Relaxed point defects in Nb5C4 (I4/m)

Each is one defect in a periodic cell, named by the atoms that it adds and removes. Nearby atoms may have rearranged, and its site needn't be the most stable one. Unless it was free, the lattice is the bulk crystal's, which may come from another functional.

One C vacancy (C31Nb40), relaxed in r2SCAN:
71
Lattice="-7.0219 7.0219 0 7.0219 0 9.0139 14.0437 14.0437 18.0278" pbc="T T T"
C -1.397 4.207 2.248
Nb -4.84 7.789 2.264
Nb 1.327 2.734 4.501
C 0.688 4.905 4.493
C -2.108 6.333 4.507
Nb -2.737 8.349 4.512
C 4.201 1.409 6.755
Nb 3.514 3.51 6.788
Nb 0.766 4.84 6.753
C 2.829 5.614 6.756
Nb 2.182 7.789 6.75
Nb -0.759 9.224 6.781
C -1.397 11.229 6.766
C 6.347 2.103 9.014
Nb 5.639 4.271 9.014
Nb 2.736 5.694 9.014
C 4.923 6.334 9.014
C 2.087 7.716 9.014
Nb 4.282 8.361 9.014
Nb 1.377 9.707 9.014
Nb 3.494 10.54 11.223
C 8.428 2.833 11.265
Nb 7.794 4.86 11.315
Nb 4.862 6.245 11.256
C 4.195 8.43 11.276
Nb 6.244 9.192 11.278
C 5.614 11.219 11.272
C 2.812 12.639 11.259
Nb 2.166 14.805 11.256
Nb 9.771 5.689 13.516
Nb 7.023 7.02 13.515
C 9.13 7.709 13.522
C 6.333 9.124 13.53
Nb 8.349 9.756 13.527
Nb 5.676 11.303 13.518
C 7.71 11.927 13.535
C 4.914 13.355 13.521
Nb 7.023 14.042 13.527
Nb 4.285 15.371 13.516
Nb 7.794 11.882 15.727
Nb 11.883 6.245 15.786
C 11.217 8.43 15.765
C 8.428 9.855 15.776
Nb 10.516 10.54 15.819
C 9.834 12.639 15.782
Nb 9.188 14.805 15.785
Nb 6.244 16.214 15.763
C 5.614 18.24 15.769
Nb 14.033 7.065 18.028
C 13.374 9.095 18.028
Nb 12.717 11.281 18.028
Nb 9.841 12.72 18.028
C 11.91 13.359 18.028
Nb 14.026 14.033 18.028
C 9.123 14.721 18.028
Nb 11.287 15.417 18.028
Nb 8.362 16.791 18.028
C 7.704 18.963 18.028
C 15.452 9.844 20.289
Nb 14.81 11.862 20.289
Nb 11.859 13.275 20.275
C 11.222 15.452 20.287
Nb 13.285 16.246 20.261
Nb 10.536 17.554 20.254
C 9.85 19.658 20.286
Nb 16.793 12.711 22.54
C 16.152 14.731 22.534
C 13.355 16.146 22.526
Nb 12.698 18.325 22.537
Nb 18.881 13.275 24.795
C 15.452 16.866 24.781
